Relaxed structures from a DFT study of an O vacancy near the interface of Al2O3 on 4H-SiC(0001)

They can include metastable forms and reference structures, such as a clean host or a free molecule. Learned potentials proposed many of the starting structures, and made any amorphous part.

A periodic cell (Al50C75H4O80Si75, charge +2), relaxed in HSE06:
284
Lattice="11.0974 0 0 -0.4268 11.0892 0 0.2194 0.2714 24.2736" pbc="T T T"
C 8.168 0.796 0.111
C 4.234 4.463 0.149
C 10.316 3.097 0.24
C 7.294 3.743 0.218
C 6.463 6.667 0.2
C 0.435 8.235 0.171
C 5.576 9.633 0.183
C 0.04 0.127 0.294
C 5.147 1.532 0.293
C 3.432 7.541 0.296
C 8.655 8.916 0.263
C 2.556 10.518 0.295
C 2.188 2.359 0.412
C 1.276 5.258 0.374
C 9.445 5.99 0.419
Si 6.466 0.276 0.796
Si 8.594 2.527 0.803
Si 5.572 3.288 0.828
Si 4.723 6.204 0.772
Si 6.878 8.406 0.806
Si 0.439 1.863 0.928
Si 7.714 5.46 0.897
Si 1.697 7.035 0.865
Si 3.922 9.23 0.927
Si 0.844 9.926 0.892
Si 8.988 10.687 0.864
Si 3.474 1.106 1.002
Si 2.615 4.079 1.032
Si 9.9 7.713 0.984
Si 10.691 4.759 1.064
C 6.456 0.317 2.718
C 8.589 2.534 2.728
C 5.583 3.289 2.74
C 4.725 6.243 2.708
C 6.894 8.451 2.72
C 3.463 1.08 2.84
C 0.477 1.825 2.806
C 7.72 5.487 2.784
C 1.742 6.992 2.771
C 9.877 7.723 2.838
C 3.879 9.235 2.791
C 0.899 9.945 2.777
C 9.012 10.684 2.758
C 2.606 4.049 2.868
C 10.709 4.763 2.891
Si 1.746 0.579 3.432
Si 9.855 1.319 3.41
Si 6.878 2.048 3.364
Si 3.902 2.812 3.448
Si 8.985 4.251 3.436
Si 6.006 5.013 3.389
Si 3.038 5.784 3.426
Si 8.152 7.219 3.411
Si 5.176 7.966 3.368
Si 2.176 8.714 3.418
Si 10.287 9.457 3.425
Si 7.304 10.179 3.38
Si 4.337 10.937 3.427
Si 0.899 3.534 3.48
Si 0.053 6.499 3.467
C 1.755 0.575 5.317
C 9.861 1.319 5.307
C 6.874 2.05 5.277
C 3.896 2.8 5.328
C 0.906 3.531 5.349
C 9 4.263 5.324
C 6.013 5.016 5.29
C 3.039 5.768 5.318
C 0.054 6.494 5.343
C 8.154 7.229 5.306
C 5.172 7.969 5.279
C 2.184 8.71 5.311
C 10.293 9.458 5.311
C 7.304 10.182 5.284
C 4.324 10.93 5.312
Si 6.458 0.326 5.924
Si 3.466 1.07 5.936
Si 0.475 1.804 5.946
Si 8.572 2.54 5.936
Si 5.608 3.291 5.926
Si 2.617 4.037 5.947
Si 7.722 5.504 5.929
Si 4.747 6.251 5.933
Si 9.862 7.732 5.938
Si 6.875 8.462 5.928
Si 3.896 9.202 5.932
Si 0.905 9.939 5.939
Si 9.007 10.683 5.927
Si 10.715 4.763 5.952
Si 1.76 6.989 5.955
C 6.451 0.321 7.817
C 3.467 1.07 7.821
C 0.483 1.801 7.83
C 8.571 2.538 7.833
C 5.613 3.293 7.817
C 2.62 4.032 7.833
C 10.72 4.761 7.835
C 7.735 5.508 7.815
C 4.752 6.249 7.826
C 1.761 6.98 7.841
C 9.867 7.734 7.82
C 6.875 8.463 7.826
C 3.893 9.203 7.832
C 0.91 9.932 7.824
C 9.011 10.681 7.816
Si 5.181 1.566 8.434
Si 10.286 3.026 8.441
Si 9.44 6.011 8.445
Si 10.726 11.159 8.44
Si 8.148 0.804 8.455
Si 2.196 2.305 8.451
Si 7.31 3.798 8.465
Si 4.332 4.521 8.451
Si 1.334 5.253 8.465
Si 6.463 6.733 8.463
Si 3.47 7.477 8.463
Si 0.478 8.21 8.463
Si 8.582 8.96 8.456
Si 5.599 9.69 8.476
Si 2.61 10.439 8.46
C 5.181 1.575 10.31
C 10.274 3.01 10.325
C 9.459 6.023 10.316
C 8.585 8.968 10.35
C 10.735 11.15 10.327
C 8.134 0.786 10.368
C 2.204 2.312 10.362
C 7.318 3.81 10.392
C 4.335 4.513 10.354
C 1.336 5.238 10.375
C 6.474 6.723 10.354
C 3.463 7.473 10.363
C 0.489 8.204 10.368
C 5.59 9.684 10.401
C 2.605 10.45 10.373
Si 0.485 1.794 10.905
Si 8.56 2.516 10.889
Si 10.697 4.753 10.934
Si 9.033 10.679 10.942
Si 6.407 0.329 10.999
Si 3.487 1.092 10.955
Si 5.613 3.284 10.951
Si 2.631 4.033 10.955
Si 7.793 5.552 11.026
Si 4.768 6.246 10.955
Si 1.758 6.955 10.968
Si 9.868 7.737 10.958
Si 6.882 8.439 11.01
Si 3.875 9.197 10.963
Si 0.902 9.926 10.975
H 0.525 1.726 12.379
H 4.734 6.22 12.449
O 10.588 4.698 12.516
O 6.19 0.442 12.647
O 3.618 1.176 12.632
O 8.413 2.408 12.553
O 5.578 3.175 12.643
O 2.787 4.042 12.645
O 1.841 6.944 12.636
O 9.77 7.888 12.619
O 6.933 8.284 12.608
O 3.72 9.303 12.628
O 9.231 10.77 12.621
O 8.026 5.674 12.671
O 0.849 9.776 12.656
Al 8.114 7.387 13.546
Al 4.239 10.927 13.53
Al 3.971 2.87 13.587
Al 9.321 4.152 13.6
Al 2.156 8.554 13.605
Al 6.888 2.322 13.693
Al 10.126 9.395 13.679
Al 9.481 1.11 13.758
Al 2.559 5.419 13.932
O 10.299 2.649 14.054
O 7.909 1.035 14.626
O 7.712 3.739 14.562
O 8.725 8.825 14.614
O 2.741 10.148 14.632
O 4.958 1.832 14.727
O 2.918 7.101 14.708
O 1.91 1.607 14.791
O 3.895 4.338 14.793
O 1.248 4.532 14.923
O 0.476 9.025 14.854
Al 1.08 10.961 14.906
O 10.206 11.228 14.892
Al 0.666 2.803 14.985
O 9.732 5.253 14.999
O 5.172 10.366 15.088
O 7.568 6.792 15.225
Al 7.924 5.113 15.67
Al 6.624 11.129 15.747
Al 0.107 5.444 15.932
Al 3.869 9.593 16.042
Al 8.109 8.302 16.193
Al 4.667 1.42 16.428
O 10.821 2.394 16.541
Al 4.435 4.382 16.464
O 0.988 6.843 16.513
Al 2.887 7.141 16.461
Al 0.389 8.504 16.596
Al 10.631 0.635 16.666
O 6.236 4.403 16.735
O 4.535 8.016 16.825
O 2.3 8.85 16.846
O 7.353 9.915 16.784
O 0.69 10.909 16.781
O 6.395 1.343 16.895
O 9.724 8.403 17.092
O 3.476 11.064 17.07
O 8.871 5.009 17.244
O 3.252 5.537 17.272
O 4.207 2.83 17.434
Al 6.832 2.947 17.569
O 0.339 4.681 17.595
Al 10.031 3.543 17.724
O 7.281 7.416 17.751
Al 1.969 10.341 17.81
O 9.684 0.216 18.088
O 8.456 2.714 18.152
Al 5.59 7.808 18.256
Al 1.861 5.153 18.38
Al 8.494 6.28 18.363
O 0.582 8.912 18.577
Al 7.373 10.279 18.569
Al 9.94 8.674 18.886
O 5.712 9.53 18.89
O 10.623 2.636 19.221
O 2.385 3.546 19.17
Al 9.229 1.468 19.288
Al 4.035 2.71 19.328
O 5.954 3.338 19.383
O 9.783 6.973 19.352
O 2.498 10.251 19.442
O 7.551 0.734 19.491
O 5.399 6.317 19.457
O 1.676 6.436 19.645
O 8.425 9.29 19.602
O 4.833 1.055 19.674
Al 1.895 8.37 19.73
Al 4.261 10.223 19.709
O 8.075 5.308 19.767
O 3.684 8.178 19.782
Al 6.419 5 20.014
Al 0.99 2.895 20.082
Al 6.364 1.74 20.259
Al 4.389 6.976 20.826
O 1.423 1.353 20.921
Al 9.365 6.16 20.933
O 9.602 1.035 21.116
O 10.395 9.619 21.118
O 0.692 4.202 21.198
O 3.884 2.839 21.261
Al 1.437 5.891 21.401
Al 8.569 9.149 21.431
Al 11.135 0.259 21.521
O 1.624 8.662 21.497
O 4.399 10.135 21.486
O 3.345 5.689 21.561
O 8.239 7.345 21.648
O 10.93 6.788 21.721
O 7.225 2.254 21.753
O 6.439 5.06 21.81
O 5.678 7.801 21.759
O 7.228 10.283 21.924
O 9.242 4.619 22.019
Al 2.788 1.56 22.081
Al 2.931 9.497 22.304
Al 8.284 0.846 22.386
Al 7.652 3.896 22.544
Al 6.83 6.737 22.538
Al 0.01 8.466 22.483
Al 5.702 9.484 22.507
Al 3.715 4.226 22.584
Al 10.858 4.22 22.759
O 2.643 11.105 23.035
O 9.322 9.119 23.141
O 0.385 0.51 23.153
O 2.567 2.848 23.24
O 1.27 5.275 23.218
O 3.647 8.197 23.174
H 5.318 1.793 23.469
H 9.717 6.302 23.605

A periodic cell (Al50C75H4O80Si75, charge +1, net moment 1 μB), relaxed in HSE06:
284
Lattice="11.0974 0 0 -0.4268 11.0892 0 0.2194 0.2714 24.2736" pbc="T T T"
C 8.181 0.787 0.113
C 10.324 3.072 0.235
C 7.312 3.736 0.227
C 4.279 4.425 0.177
C 6.488 6.646 0.229
C 0.435 8.193 0.207
C 8.681 8.901 0.248
C 5.59 9.618 0.182
C 0.056 0.084 0.278
C 5.174 1.507 0.316
C 3.43 7.501 0.255
C 2.584 10.468 0.261
C 2.211 2.324 0.362
C 1.288 5.224 0.371
C 9.459 5.968 0.434
Si 6.487 0.257 0.803
Si 8.605 2.509 0.799
Si 4.738 6.179 0.765
Si 6.896 8.391 0.796
Si 0.459 1.83 0.888
Si 5.604 3.259 0.851
Si 7.73 5.439 0.913
Si 1.705 7.003 0.866
Si 3.921 9.197 0.891
Si 0.871 9.889 0.876
Si 9.001 10.672 0.851
Si 3.488 1.061 0.977
Si 2.634 4.042 1
Si 9.913 7.689 0.994
Si 10.706 4.731 1.064
C 6.472 0.29 2.724
C 8.601 2.513 2.73
C 4.736 6.219 2.704
C 6.909 8.432 2.716
C 3.473 1.05 2.823
C 0.492 1.796 2.781
C 5.603 3.262 2.755
C 2.618 4.017 2.847
C 7.734 5.465 2.797
C 1.752 6.961 2.773
C 9.882 7.7 2.847
C 3.89 9.197 2.769
C 0.913 9.919 2.771
C 9.024 10.66 2.752
C 10.719 4.735 2.892
Si 1.757 0.551 3.417
Si 9.87 1.295 3.395
Si 6.893 2.021 3.367
Si 3.913 2.782 3.433
Si 8.997 4.226 3.437
Si 6.018 4.99 3.389
Si 3.048 5.753 3.413
Si 8.161 7.198 3.411
Si 5.187 7.942 3.355
Si 2.187 8.686 3.406
Si 10.301 9.436 3.417
Si 7.319 10.156 3.377
Si 4.346 10.904 3.408
Si 0.912 3.504 3.462
Si 0.062 6.473 3.463
C 1.764 0.553 5.307
C 9.874 1.297 5.298
C 6.887 2.026 5.278
C 3.905 2.775 5.317
C 0.916 3.506 5.338
C 9.01 4.239 5.324
C 6.023 4.994 5.288
C 3.047 5.742 5.308
C 0.061 6.47 5.341
C 8.163 7.208 5.305
C 5.182 7.948 5.27
C 2.192 8.687 5.303
C 10.304 9.437 5.308
C 7.316 10.159 5.281
C 4.332 10.904 5.299
Si 6.466 0.301 5.915
Si 3.475 1.045 5.923
Si 0.485 1.781 5.937
Si 8.584 2.515 5.93
Si 5.617 3.268 5.916
Si 2.625 4.011 5.934
Si 10.724 4.739 5.945
Si 7.732 5.483 5.923
Si 4.756 6.23 5.921
Si 1.768 6.965 5.943
Si 9.871 7.711 5.932
Si 6.884 8.44 5.92
Si 3.903 9.178 5.919
Si 0.915 9.917 5.931
Si 9.018 10.661 5.92
C 6.458 0.298 7.808
C 3.475 1.05 7.81
C 0.49 1.782 7.824
C 8.581 2.515 7.825
C 5.622 3.273 7.807
C 2.626 4.01 7.821
C 10.726 4.74 7.83
C 7.745 5.49 7.806
C 4.759 6.231 7.813
C 1.767 6.96 7.831
C 9.874 7.717 7.816
C 6.883 8.442 7.816
C 3.897 9.182 7.82
C 0.918 9.913 7.82
C 9.018 10.663 7.811
Si 5.188 1.544 8.422
Si 2.203 2.284 8.442
Si 10.292 3.006 8.441
Si 7.324 3.779 8.45
Si 4.338 4.503 8.432
Si 9.448 5.994 8.439
Si 3.474 7.456 8.449
Si 10.732 11.14 8.436
Si 8.154 0.784 8.45
Si 1.34 5.233 8.454
Si 6.47 6.713 8.452
Si 0.484 8.19 8.457
Si 8.588 8.942 8.451
Si 5.604 9.665 8.461
Si 2.617 10.422 8.453
C 5.189 1.558 10.297
C 10.276 2.993 10.329
C 4.339 4.498 10.328
C 9.466 6.012 10.311
C 6.479 6.706 10.342
C 3.463 7.451 10.349
C 8.587 8.954 10.347
C 10.738 11.134 10.323
C 8.133 0.769 10.363
C 2.209 2.296 10.354
C 7.335 3.8 10.368
C 1.338 5.221 10.36
C 0.493 8.185 10.364
C 5.589 9.653 10.373
C 2.613 10.439 10.369
Si 0.49 1.778 10.905
Si 8.556 2.5 10.898
Si 5.632 3.277 10.904
Si 2.635 4.021 10.934
Si 10.701 4.739 10.931
Si 4.772 6.228 10.938
Si 3.876 9.171 10.946
Si 9.034 10.669 10.941
Si 6.403 0.293 10.984
Si 3.498 1.086 10.957
Si 7.8 5.54 11.018
Si 1.76 6.934 10.961
Si 9.868 7.727 10.964
Si 6.882 8.422 11.001
Si 0.906 9.91 10.969
H 0.533 1.714 12.38
H 4.736 6.205 12.43
O 10.601 4.708 12.513
O 6.153 0.324 12.611
O 3.639 1.19 12.638
O 8.393 2.399 12.558
O 5.619 3.222 12.582
O 2.785 4.049 12.619
O 1.841 6.915 12.632
O 9.754 7.894 12.626
O 6.919 8.27 12.599
O 3.709 9.261 12.612
O 0.85 9.757 12.641
O 9.225 10.778 12.618
O 8.032 5.677 12.661
Al 4.042 2.968 13.525
Al 4.213 10.861 13.466
Al 9.339 4.2 13.624
Al 8.096 7.385 13.56
Al 2.107 8.548 13.622
Al 10.086 9.407 13.692
Al 9.455 1.138 13.755
Al 6.873 2.412 13.76
Al 2.53 5.448 13.922
O 10.293 2.672 14.063
O 7.884 1.065 14.62
O 5.12 2.015 14.641
O 7.736 3.798 14.566
O 8.687 8.842 14.621
O 2.711 10.134 14.607
O 3.916 4.432 14.723
O 2.861 7.134 14.726
O 1.87 1.573 14.824
O 0.436 9.034 14.845
O 1.246 4.543 14.941
Al 1.028 10.942 14.927
O 10.137 11.241 14.905
Al 0.656 2.801 15.016
O 9.745 5.294 15.012
O 5.084 10.524 15.137
O 7.563 6.804 15.235
Al 7.923 5.135 15.725
Al 6.623 11.178 15.77
Al 0.11 5.478 15.964
Al 3.797 9.635 16.076
Al 4.729 1.395 16.236
Al 8.104 8.34 16.224
Al 4.431 4.417 16.407
O 0.936 6.91 16.548
Al 2.823 7.181 16.486
O 10.815 2.383 16.566
Al 10.55 0.631 16.704
O 6.219 4.4 16.742
Al 0.356 8.604 16.652
O 7.29 9.941 16.804
O 0.571 10.805 16.774
O 6.382 1.379 16.902
O 4.491 8.052 16.868
O 2.262 8.913 16.861
O 3.411 11.158 17.014
O 4.069 2.797 17.144
O 9.692 8.502 17.152
O 8.912 5.073 17.273
O 3.227 5.551 17.253
O 0.36 4.685 17.601
Al 6.787 2.969 17.706
Al 10.04 3.553 17.748
O 7.284 7.415 17.724
Al 1.915 10.455 17.867
O 9.554 0.259 18.14
O 8.463 2.746 18.108
Al 5.639 7.838 18.24
Al 1.877 5.143 18.413
Al 8.557 6.367 18.381
Al 3.358 2.106 18.621
O 0.562 9 18.643
Al 7.293 10.408 18.61
O 5.631 9.545 18.879
Al 9.903 8.831 19.002
O 2.338 3.507 19.174
O 10.581 2.646 19.256
Al 9.094 1.55 19.351
O 6.086 3.466 19.362
O 9.812 7.084 19.386
O 2.658 10.077 19.377
O 4.662 1.16 19.486
O 5.354 6.482 19.535
O 7.353 0.869 19.579
O 8.254 9.291 19.587
O 1.71 6.423 19.681
Al 4.34 10.443 19.686
O 8.08 5.438 19.788
Al 1.801 8.408 19.849
Al 6.41 5.103 19.982
Al 0.964 2.835 20.115
Al 5.971 2.018 20.446
O 3.437 8.183 20.539
Al 9.411 6.222 20.944
O 10.238 9.66 20.949
O 1.516 1.332 20.974
O 9.622 1.101 21.131
Al 4.42 6.918 21.087
O 0.684 4.168 21.207
Al 1.503 5.799 21.435
Al 8.53 9.181 21.407
O 1.394 9.016 21.532
O 4.522 10.326 21.455
Al 10.727 11.327 21.489
O 4.415 2.549 21.598
O 3.419 5.481 21.605
O 11.007 6.817 21.718
O 8.283 7.383 21.684
O 7.228 2.345 21.795
O 6.428 5.142 21.812
O 5.742 7.885 21.865
O 9.248 4.675 22.029
Al 3.04 9.341 22.049
O 7.285 10.352 21.955
Al 2.982 1.443 22.109
Al 8.282 0.937 22.359
Al 7.65 3.953 22.541
Al -0.003 8.486 22.535
Al 5.772 9.601 22.494
Al 3.944 4.059 22.617
Al 6.891 6.786 22.577
Al 10.847 4.209 22.758
O 2.738 10.96 23.029
O 0.374 0.387 23.135
O 3.532 8.029 23.107
O 9.366 9.126 23.12
O 2.597 2.808 23.176
O 1.226 5.267 23.231
H 5.369 1.779 23.496
H 9.728 6.284 23.619

A periodic cell (Al50C75H4O80Si75), relaxed in HSE06:
284
Lattice="11.0974 0 0 -0.4268 11.0892 0 0.2194 0.2714 24.2736" pbc="T T T"
C 8.172 0.789 0.114
C 10.318 3.077 0.234
C 7.303 3.738 0.229
C 4.269 4.432 0.179
C 6.478 6.651 0.227
C 3.42 7.511 0.247
C 0.421 8.207 0.192
C 5.58 9.623 0.18
C 0.041 0.093 0.303
C 5.165 1.513 0.318
C 8.657 8.9 0.273
C 2.572 10.477 0.259
C 2.202 2.333 0.367
C 1.278 5.233 0.363
C 9.45 5.973 0.433
Si 6.479 0.261 0.8
Si 8.599 2.512 0.795
Si 5.595 3.265 0.849
Si 4.728 6.186 0.759
Si 6.881 8.394 0.804
Si 0.451 1.838 0.895
Si 7.722 5.443 0.908
Si 1.691 7.014 0.851
Si 3.91 9.206 0.886
Si 0.861 9.894 0.876
Si 8.987 10.673 0.862
Si 3.478 1.068 0.976
Si 2.624 4.051 0.998
Si 9.904 7.696 0.989
Si 10.697 4.737 1.057
C 6.464 0.293 2.725
C 8.594 2.516 2.73
C 4.727 6.224 2.703
C 6.896 8.434 2.723
C 3.465 1.054 2.825
C 0.485 1.802 2.788
C 5.595 3.266 2.755
C 2.609 4.023 2.847
C 7.726 5.468 2.795
C 1.744 6.967 2.766
C 9.877 7.703 2.847
C 3.881 9.201 2.768
C 0.906 9.922 2.773
C 9.014 10.663 2.762
C 10.712 4.739 2.889
Si 1.75 0.554 3.417
Si 9.863 1.298 3.398
Si 6.886 2.024 3.365
Si 3.905 2.786 3.432
Si 8.99 4.23 3.434
Si 6.01 4.994 3.386
Si 3.039 5.758 3.409
Si 8.154 7.201 3.409
Si 5.177 7.946 3.357
Si 2.179 8.69 3.404
Si 10.293 9.438 3.418
Si 7.309 10.159 3.38
Si 4.338 10.907 3.407
Si 0.904 3.509 3.463
Si 0.056 6.477 3.46
C 1.758 0.554 5.308
C 9.868 1.299 5.3
C 6.88 2.027 5.277
C 3.899 2.776 5.317
C 0.91 3.509 5.339
C 9.004 4.241 5.322
C 6.017 4.996 5.286
C 3.041 5.744 5.306
C 0.056 6.472 5.339
C 8.157 7.21 5.304
C 5.174 7.949 5.271
C 2.186 8.687 5.302
C 10.298 9.438 5.308
C 7.309 10.161 5.284
C 4.326 10.905 5.299
Si 6.46 0.303 5.916
Si 3.469 1.047 5.923
Si 0.48 1.782 5.938
Si 8.578 2.517 5.93
Si 5.612 3.269 5.916
Si 2.62 4.013 5.934
Si 10.718 4.741 5.945
Si 7.726 5.484 5.921
Si 4.749 6.231 5.92
Si 1.762 6.966 5.943
Si 9.865 7.712 5.93
Si 6.878 8.441 5.92
Si 3.897 9.18 5.92
Si 0.909 9.918 5.931
Si 9.012 10.662 5.921
C 6.454 0.298 7.807
C 3.471 1.049 7.809
C 0.487 1.781 7.823
C 8.577 2.515 7.824
C 5.618 3.273 7.806
C 2.622 4.01 7.821
C 10.721 4.739 7.829
C 7.74 5.489 7.804
C 4.753 6.23 7.811
C 1.762 6.959 7.829
C 9.869 7.715 7.813
C 6.879 8.442 7.814
C 3.892 9.182 7.819
C 0.914 9.912 7.818
C 9.014 10.662 7.811
Si 5.183 1.544 8.423
Si 2.2 2.284 8.445
Si 10.288 3.005 8.44
Si 4.334 4.502 8.434
Si 9.444 5.993 8.44
Si 10.729 11.139 8.437
Si 8.15 0.783 8.453
Si 7.32 3.779 8.452
Si 1.336 5.232 8.457
Si 6.465 6.713 8.451
Si 3.469 7.455 8.45
Si 0.479 8.189 8.456
Si 8.585 8.942 8.453
Si 5.599 9.664 8.461
Si 2.613 10.421 8.456
C 5.187 1.556 10.295
C 10.275 2.989 10.324
C 4.338 4.495 10.328
C 9.463 6.01 10.309
C 6.475 6.705 10.336
C 3.459 7.447 10.346
C 8.585 8.952 10.345
C 10.737 11.132 10.321
C 8.133 0.765 10.364
C 2.21 2.293 10.354
C 7.333 3.797 10.367
C 1.335 5.218 10.362
C 0.488 8.183 10.355
C 5.586 9.652 10.368
C 2.61 10.436 10.369
Si 0.49 1.775 10.905
Si 8.556 2.496 10.901
Si 5.631 3.272 10.907
Si 2.634 4.017 10.94
Si 10.695 4.734 10.93
Si 4.769 6.226 10.937
Si 3.873 9.167 10.948
Si 9.035 10.665 10.948
Si 6.4 0.29 10.985
Si 3.498 1.081 10.966
Si 7.795 5.541 11.019
Si 1.754 6.936 10.965
Si 9.867 7.724 10.967
Si 6.879 8.421 10.998
Si 0.903 9.903 10.972
H 0.536 1.714 12.377
H 4.74 6.201 12.427
O 10.586 4.687 12.509
O 6.155 0.325 12.608
O 3.645 1.184 12.641
O 8.405 2.395 12.557
O 5.623 3.21 12.581
O 2.793 4.038 12.621
O 1.818 6.92 12.625
O 9.761 7.886 12.623
O 6.917 8.271 12.593
O 3.72 9.246 12.604
O 0.841 9.744 12.634
O 9.235 10.769 12.619
O 8.013 5.689 12.653
Al 4.052 2.942 13.531
Al 4.227 10.823 13.492
Al 9.355 4.151 13.637
Al 8.096 7.385 13.557
Al 2.093 8.529 13.652
Al 10.114 9.393 13.715
Al 9.471 1.101 13.777
Al 6.88 2.379 13.758
Al 2.539 5.414 13.943
O 10.313 2.634 14.063
O 7.89 1.033 14.611
O 5.141 1.991 14.639
O 7.744 3.773 14.555
O 8.684 8.839 14.605
O 2.728 10.124 14.59
O 3.932 4.402 14.727
O 2.879 7.081 14.702
O 1.878 1.546 14.845
O 1.249 4.516 14.943
O 0.473 9.022 14.853
O 10.151 11.203 14.922
Al 0.665 2.773 15.039
O 9.755 5.259 15.007
Al 1.064 10.905 14.964
O 5.12 10.44 15.108
O 7.583 6.79 15.23
Al 7.927 5.115 15.715
Al 6.622 11.137 15.761
Al 0.116 5.474 15.967
Al 3.788 9.618 16.11
Al 8.13 8.326 16.218
Al 4.763 1.448 16.265
Al 4.464 4.446 16.412
Al 2.85 7.176 16.466
O 10.811 2.351 16.567
O 0.951 6.886 16.556
Al 10.567 0.593 16.719
O 6.262 4.419 16.729
Al 0.473 8.64 16.746
O 4.553 8.025 16.847
O 2.313 8.847 16.824
O 7.311 9.922 16.81
O 0.607 10.77 16.811
O 6.424 1.379 16.887
O 3.477 11.175 16.943
O 9.716 8.492 17.106
O 4.151 2.851 17.181
O 3.252 5.557 17.243
O 8.92 5.038 17.258
O 0.371 4.663 17.595
Al 6.797 2.971 17.705
Al 10.055 3.533 17.746
O 7.307 7.397 17.733
Al 1.956 11.085 17.969
O 9.545 0.263 18.137
O 8.469 2.749 18.125
Al 5.658 7.842 18.23
Al 1.879 5.192 18.399
Al 8.518 6.287 18.383
Al 3.326 2.186 18.644
Al 7.325 10.407 18.613
O 0.499 8.881 18.668
Al 9.877 8.715 18.92
O 5.659 9.543 18.893
O 2.372 3.62 19.221
O 10.593 2.644 19.259
O 2.635 10.094 19.266
Al 9.107 1.553 19.353
O 6.083 3.454 19.359
O 9.776 7.002 19.366
O 4.687 1.15 19.495
O 5.356 6.476 19.532
O 7.381 0.863 19.59
O 8.311 9.293 19.595
O 1.734 6.453 19.678
Al 4.317 10.419 19.667
O 8.05 5.383 19.802
Al 1.829 8.471 19.766
Al 6.378 5.083 19.996
Al 0.998 2.845 20.084
Al 5.986 1.991 20.426
O 3.481 8.25 20.48
Al 9.394 6.2 20.944
O 1.5 1.363 21.023
O 9.619 1.117 21.141
Al 4.404 6.946 21.052
O 10.258 9.675 21.078
O 0.674 4.176 21.196
Al 1.481 5.823 21.406
Al 8.541 9.18 21.421
Al 11.151 0.271 21.518
O 1.423 8.989 21.498
O 4.513 10.348 21.455
O 4.401 2.575 21.6
O 3.413 5.521 21.614
O 10.98 6.82 21.712
O 8.267 7.374 21.667
O 7.215 2.339 21.802
O 6.409 5.135 21.827
O 5.729 7.889 21.862
O 9.237 4.664 22.039
Al 3.041 9.357 22.033
O 7.281 10.35 21.952
Al 2.984 1.465 22.107
Al 8.275 0.935 22.353
Al 7.638 3.947 22.54
Al -0.015 8.523 22.486
Al 5.762 9.606 22.483
Al 3.932 4.085 22.607
Al 6.876 6.787 22.568
Al 10.851 4.204 22.744
O 2.724 10.973 23.03
O 3.533 8.057 23.103
O 0.349 0.404 23.167
O 2.592 2.822 23.187
O 1.216 5.274 23.224
O 9.319 9.096 23.156
H 5.358 1.787 23.497
H 9.728 6.291 23.619
